Relaxed surfaces of TcHfNb3Ti (P4mm)

Miller indices refer to the conventional cell with roughly a = 3.2 Å, c = 9.9 Å. A slab's termination, or an adsorbate's site, needn't be the most stable one. Unless it was free, the lattice is the bulk crystal's, which may come from another functional.

A (001) slab (2 Hf, 6 Nb, 2 Tc and 2 Ti atoms), relaxed in PBEsol with the first 6 atoms held:
12
Lattice="3.2221 0 0 0 3.2221 0 0 0 32.8554" pbc="T T F"
Ti 1.611 1.611 12.456
Tc 0 0 13.859
Hf 1.611 1.611 15.469
Nb 0 0 17.386
Nb 1.611 1.611 18.973
Nb 0 0 20.567
Nb 0 0 7.603
Nb 1.611 1.611 9.08
Nb 0 0 10.669
Ti 1.611 1.611 22.303
Tc 0 0 23.816
Hf 1.611 1.611 25.252

A (110) slab (5 Hf, 15 Nb, 5 Tc and 5 Ti atoms), relaxed in PBEsol:
30
Lattice="4.5567 0 0 0 9.8864 0 0 0 24.1134" pbc="T T F"
Hf 0 1.538 7.498
Nb 0 5.126 7.513
Nb 2.278 3.596 7.576
Nb 2.278 6.698 7.587
Ti 0 8.472 7.746
Tc 2.278 9.823 7.669
Nb 0 3.484 9.689
Tc 0 0.039 9.789
Hf 2.278 1.638 9.761
Nb 2.278 5.105 9.769
Nb 0 6.706 9.815
Ti 2.278 8.46 9.835
Tc 2.278 0.023 12.057
Hf 0 1.649 12.057
Nb 2.278 3.548 12.057
Nb 0 5.074 12.057
Nb 2.278 6.696 12.057
Ti 0 8.489 12.057
Tc 0 0.039 14.324
Nb 2.278 5.105 14.345
Nb 0 6.706 14.298
Ti 2.278 8.46 14.278
Hf 2.278 1.638 14.352
Nb 0 3.484 14.425
Ti 0 8.472 16.367
Tc 2.278 9.823 16.444
Nb 2.278 3.596 16.537
Nb 2.278 6.698 16.526
Hf 0 1.538 16.615
Nb 0 5.126 16.6

A (103) slab (5 Hf, 15 Nb, 5 Tc and 5 Ti atoms), relaxed in PBEsol with the first 6 atoms held:
30
Lattice="3.2221 0 0 0 13.8266 0 0 0 24.4128" pbc="T T F"
Tc 0 7.066 12.134
Hf 1.611 9.343 12.108
Nb 0 2.54 12.216
Nb 1.611 0.275 12.254
Ti 1.611 4.936 12.305
Nb 0 11.841 12.296
Hf 1.611 0 7.52
Nb 0 2.621 7.687
Nb 1.611 4.869 7.662
Nb 0 6.981 7.692
Tc 0 11.7 7.777
Ti 1.611 9.383 7.892
Tc 0 9.292 9.824
Nb 0 0.298 9.925
Nb 1.611 2.549 9.903
Nb 0 4.783 9.941
Hf 1.611 11.655 9.854
Ti 1.611 7.105 9.996
Hf 1.611 7.101 14.443
Nb 0 0.31 14.522
Ti 1.611 2.707 14.528
Tc 0 4.838 14.475
Nb 0 9.542 14.585
Nb 1.611 11.805 14.566
Tc 0 2.54 16.552
Ti 1.611 0.6 16.728
Hf 1.611 4.799 16.705
Nb 0 11.799 16.711
Nb 1.611 9.473 16.818
Nb 0 7.339 16.861

A (100) slab (10 Hf, 30 Nb, 10 Tc and 10 Ti atoms), relaxed in PBEsol:
60
Lattice="3.2221 0 0 0 19.7728 0 0 0 31.1103" pbc="T T F"
Nb 0 13.734 7.586
Nb 0 16.904 7.66
Tc 0 19.244 7.811
Hf 1.611 11.648 8.926
Hf 1.611 1.434 9.065
Nb 1.611 15.082 9.106
Nb 1.611 5.014 9.177
Ti 1.611 8.518 9.31
Ti 1.611 18.25 9.524
Nb 0 3.466 10.582
Nb 0 6.677 10.641
Tc 0 9.923 10.563
Nb 0 13.353 10.585
Tc 0 0.053 10.825
Nb 0 16.52 10.961
Nb 1.611 5.082 12.231
Hf 1.611 11.484 12.211
Ti 1.611 8.441 12.273
Hf 1.611 1.66 12.352
Nb 1.611 14.919 12.388
Ti 1.611 18.393 12.565
Tc 0 9.888 13.839
Nb 0 6.71 13.878
Nb 0 13.398 13.888
Tc 0 0.044 14.039
Nb 0 3.53 13.979
Nb 0 16.593 14.103
Ti 1.611 8.494 15.428
Nb 1.611 5.102 15.491
Hf 1.611 11.512 15.477
Hf 1.611 1.625 15.634
Nb 1.611 14.989 15.619
Ti 1.611 18.381 15.683
Nb 0 6.707 17.008
Tc 0 9.931 17.071
Nb 0 13.416 17.131
Nb 0 3.511 17.222
Nb 0 16.596 17.233
Tc 0 0.002 17.271
Ti 1.611 8.507 18.545
Nb 1.611 5.033 18.723
Hf 1.611 11.546 18.758
Ti 1.611 18.328 18.837
Hf 1.611 1.598 18.9
Nb 1.611 14.968 18.879
Nb 0 6.634 20.149
Tc 0 9.939 20.285
Tc 0 0.037 20.548
Nb 0 3.467 20.525
Nb 0 13.352 20.528
Nb 0 16.564 20.469
Ti 1.611 8.363 21.586
Ti 1.611 18.405 21.801
Nb 1.611 14.901 21.933
Nb 1.611 5.196 22.004
Hf 1.611 11.32 22.045
Hf 1.611 1.762 22.184
Tc 0 9.358 23.3
Nb 0 3.847 23.525
Nb 0 7.017 23.451
